Relaxed structures: P42/nmc ZrO2(100) on R-3m KErTe2(10-11)

4 cells of ZrO2(100) on 2 of KErTe2(10-11), with [02-1] along [01-1-1]; the film is strained by +2.2% and −4.9% in the plane and +2.4% along its normal. The learned potential PET-MAD placed the film on the substrate, for up to three pairs of terminations. DFT then relaxed up to 6 Å on each side of the interface, with the rest of the substrate held and the rest of the film rigid, and the same atoms of each slab alone.

The interface (10 Er, 10 K, 88 O, 20 Te and 44 Zr atoms), relaxed in r2SCAN+rVV10:
172
Lattice="-2.2142 8.2072 0 -8.857 0 0 0 0 53.76" pbc="T T F"
K -4.463 5.381 7.028
Te -2.221 7.787 7.813
Te -6.627 7.875 7.768
Er -6.663 1.118 9.089
Er -2.188 1.158 9.112
Te -8.844 3.174 9.895
Te -4.441 3.22 9.855
K -6.685 5.75 10.686
K -2.172 5.733 10.702
Te -6.636 0.025 11.855
Te -2.223 0.018 11.855
Er -8.857 2.013 12.756
Er -4.428 2.013 12.756
Te -6.643 3.891 13.754
Te -2.214 3.891 13.754
K -8.857 6.415 14.65
K -4.428 6.415 14.65
Te -8.857 0.732 15.546
Te -4.428 0.732 15.546
Er -6.643 2.61 16.544
Er -2.214 2.61 16.544
Te -8.857 4.488 17.542
Te -4.428 4.488 17.542
K -6.643 7.012 18.438
K -2.214 7.012 18.438
Te -6.643 1.33 19.334
Te -2.214 1.33 19.334
Er -8.861 3.18 20.336
Er -4.427 3.177 20.328
Te -6.639 5.13 21.225
Te -2.223 5.142 21.237
K -8.884 7.681 22.347
K -4.41 7.597 22.466
Te -8.894 1.988 23.191
Te -4.404 1.962 23.16
Er -6.674 3.952 23.916
Er -2.202 4.018 23.949
Te -8.835 5.643 25.126
Te -4.487 5.378 25.284
K -6.607 8.155 26.142
O -4.842 2.092 27.927
O -2.178 0.087 27.96
O -7.618 4.129 28.032
O -8.851 8.193 28.005
O -0.579 2.055 28.102
O -10.483 6.242 28.083
O -6.154 6.189 28.073
O -3.275 4.077 28.17
Zr -5.523 4.091 28.296
Zr -8.377 6.071 28.304
Zr -2.748 2.064 28.449
Zr -2.276 8.172 28.357
Zr -5.798 1 29.622
Zr -8.511 3.069 29.679
Zr -2.462 5.154 29.725
Zr -5.279 7.175 29.665
O -8.039 0.91 29.948
O -3.681 0.958 29.931
O -6.383 2.968 29.866
O -9.205 5.018 29.881
O -4.763 5.057 29.947
O -7.543 7.088 29.947
O -3.171 7.141 29.908
O -1.925 2.992 30.043
O -6.123 0.61 31.772
O -8.84 2.647 31.785
O -2.829 4.728 31.796
O -5.582 6.777 31.774
Zr -8.566 0.407 31.94
O -1.704 0.607 31.921
O -4.484 2.66 31.92
Zr -5.259 4.512 31.934
O -7.25 4.707 31.872
Zr -8.02 6.572 31.928
O -10.024 6.741 31.861
Zr -2.5 2.447 31.965
O -7.851 1.204 33.666
O -3.416 1.243 33.665
Zr -5.447 1.401 33.665
O -6.183 3.295 33.665
O -1.762 3.256 33.666
Zr -8.215 3.453 33.665
O -8.951 5.346 33.665
O -4.53 5.307 33.666
Zr -2.126 5.504 33.665
O -7.298 7.359 33.666
O -2.862 7.398 33.665
Zr -4.893 7.556 33.665
Zr -8.515 0.452 35.508
O -6.109 0.646 35.507
O -1.691 0.609 35.506
Zr -2.426 2.504 35.508
O -8.877 2.698 35.507
O -4.458 2.661 35.506
Zr -5.194 4.556 35.508
O -7.226 4.713 35.506
O -2.788 4.75 35.507
Zr -7.962 6.607 35.508
O -9.994 6.764 35.506
O -5.556 6.801 35.507
O -7.851 1.204 37.348
O -3.416 1.243 37.347
Zr -5.447 1.401 37.348
O -6.183 3.295 37.347
O -1.762 3.256 37.348
Zr -8.215 3.453 37.348
O -8.951 5.346 37.347
O -4.53 5.307 37.348
Zr -2.126 5.504 37.348
O -7.298 7.359 37.348
O -2.862 7.398 37.347
Zr -4.893 7.556 37.348
Zr -8.515 0.452 39.191
O -6.109 0.646 39.189
O -1.691 0.609 39.188
Zr -2.426 2.504 39.191
O -8.877 2.698 39.189
O -4.458 2.661 39.188
Zr -5.194 4.556 39.191
O -7.226 4.713 39.188
O -2.788 4.75 39.189
Zr -7.962 6.607 39.191
O -9.994 6.764 39.188
O -5.556 6.801 39.189
O -7.851 1.204 41.031
O -3.416 1.243 41.03
Zr -5.447 1.401 41.031
O -6.183 3.295 41.03
O -1.762 3.256 41.031
Zr -8.215 3.453 41.031
O -8.951 5.346 41.03
O -4.53 5.307 41.031
Zr -2.126 5.504 41.031
O -7.298 7.359 41.031
O -2.862 7.398 41.03
Zr -4.893 7.556 41.031
Zr -8.584 0.408 42.739
Zr -2.495 2.459 42.739
Zr -5.263 4.511 42.739
Zr -8.031 6.563 42.739
O -1.717 0.601 42.784
O -4.484 2.653 42.784
O -7.252 4.705 42.784
O -10.02 6.757 42.784
O -6.121 0.607 42.919
O -8.889 2.659 42.919
O -2.8 4.711 42.919
O -5.567 6.762 42.919
O -8.097 0.887 44.724
O -2.007 2.939 44.724
O -4.775 4.99 44.724
O -7.543 7.042 44.724
O -3.716 0.889 44.809
O -6.484 2.941 44.809
O -9.252 4.992 44.809
O -3.163 7.044 44.809
Zr -5.831 0.971 45.064
Zr -8.599 3.022 45.064
Zr -2.51 5.074 45.064
Zr -5.278 7.126 45.064
Zr -2.835 1.969 46.323
Zr -5.603 4.021 46.323
Zr -8.371 6.073 46.323
Zr -2.281 8.125 46.323
O -0.617 1.984 46.628
O -3.385 4.036 46.628
O -6.153 6.088 46.628
O -8.921 8.139 46.628
O -2.166 0.016 46.711
O -4.933 2.068 46.711
O -7.701 4.12 46.711
O -10.469 6.171 46.711

The strained slab of P42/nmc ZrO2(100) alone (88 O and 44 Zr atoms), relaxed in r2SCAN+rVV10:
132
Lattice="-2.2142 8.2072 0 -8.857 0 0 0 0 32" pbc="T T F"
O -2.171 0.011 6.65
O -4.939 2.063 6.65
O -10.475 6.167 6.65
O -0.611 1.984 6.729
O -3.378 4.036 6.729
O -7.707 4.115 6.65
O -6.146 6.087 6.728
O -8.914 8.139 6.729
Zr -2.832 1.972 7.026
Zr -5.599 4.024 7.026
Zr -8.367 6.075 7.026
Zr -2.278 8.127 7.026
Zr -5.826 0.978 8.293
Zr -8.594 3.029 8.293
Zr -2.504 5.081 8.293
Zr -5.272 7.133 8.293
O -8.084 0.899 8.618
O -3.704 0.904 8.551
O -6.472 2.956 8.551
O -1.994 2.951 8.618
O -9.239 5.008 8.551
O -4.762 5.003 8.618
O -7.53 7.055 8.618
O -3.15 7.059 8.551
O -6.124 0.604 10.427
O -8.892 2.655 10.427
O -2.803 4.707 10.427
O -5.571 6.759 10.427
Zr -8.577 0.402 10.604
O -1.714 0.596 10.556
Zr -2.488 2.454 10.604
O -4.482 2.648 10.556
Zr -5.256 4.506 10.604
O -7.249 4.7 10.556
Zr -8.023 6.557 10.604
O -10.017 6.752 10.556
O -7.848 1.203 12.318
O -3.412 1.242 12.318
Zr -5.443 1.4 12.318
O -6.18 3.294 12.318
O -1.759 3.255 12.318
Zr -8.211 3.452 12.318
O -8.948 5.346 12.318
O -4.527 5.307 12.318
Zr -2.122 5.504 12.318
O -7.294 7.359 12.318
O -2.859 7.398 12.318
Zr -4.89 7.556 12.318
Zr -8.512 0.452 14.161
O -6.106 0.646 14.16
O -1.687 0.609 14.159
Zr -2.423 2.503 14.161
O -8.874 2.697 14.16
O -4.455 2.66 14.159
Zr -5.191 4.555 14.161
O -7.223 4.712 14.159
O -2.784 4.749 14.16
Zr -7.958 6.607 14.161
O -9.991 6.764 14.159
O -5.552 6.801 14.16
O -7.848 1.203 16.001
O -3.412 1.242 16
Zr -5.443 1.4 16.001
O -6.18 3.294 16
O -1.759 3.255 16.001
Zr -8.211 3.452 16.001
O -8.948 5.346 16
O -4.527 5.307 16.001
Zr -2.122 5.504 16.001
O -7.294 7.359 16.001
O -2.859 7.398 16
Zr -4.89 7.556 16.001
Zr -8.512 0.452 17.843
O -6.106 0.646 17.842
O -1.687 0.609 17.841
Zr -2.423 2.503 17.843
O -8.874 2.697 17.842
O -4.455 2.66 17.841
Zr -5.191 4.555 17.843
O -7.223 4.712 17.841
O -2.784 4.749 17.842
Zr -7.958 6.607 17.843
O -9.991 6.764 17.841
O -5.552 6.801 17.842
O -7.848 1.203 19.684
O -3.412 1.242 19.683
Zr -5.443 1.4 19.684
O -6.18 3.294 19.683
O -1.759 3.255 19.684
Zr -8.211 3.452 19.684
O -8.948 5.346 19.683
O -4.527 5.307 19.684
Zr -2.122 5.504 19.684
O -7.294 7.359 19.684
O -2.859 7.398 19.683
Zr -4.89 7.556 19.684
Zr -8.581 0.407 21.391
O -1.713 0.601 21.437
Zr -2.491 2.459 21.391
O -4.481 2.653 21.437
Zr -5.259 4.511 21.391
O -7.249 4.705 21.437
Zr -8.027 6.563 21.391
O -10.017 6.756 21.437
O -6.118 0.607 21.572
O -8.885 2.658 21.572
O -2.796 4.71 21.572
O -5.564 6.762 21.572
O -8.093 0.886 23.377
O -2.004 2.938 23.377
O -4.772 4.99 23.377
O -7.54 7.042 23.377
O -3.712 0.888 23.462
O -6.48 2.94 23.462
O -9.248 4.992 23.462
O -3.159 7.044 23.462
Zr -5.828 0.97 23.717
Zr -8.596 3.022 23.717
Zr -2.506 5.074 23.717
Zr -5.274 7.125 23.717
Zr -2.832 1.969 24.976
Zr -5.599 4.021 24.976
Zr -8.367 6.072 24.976
Zr -2.278 8.124 24.976
O -0.614 1.984 25.281
O -3.381 4.035 25.281
O -6.149 6.087 25.281
O -8.917 8.139 25.281
O -2.162 0.015 25.364
O -4.93 2.067 25.364
O -7.698 4.119 25.364
O -10.466 6.171 25.364
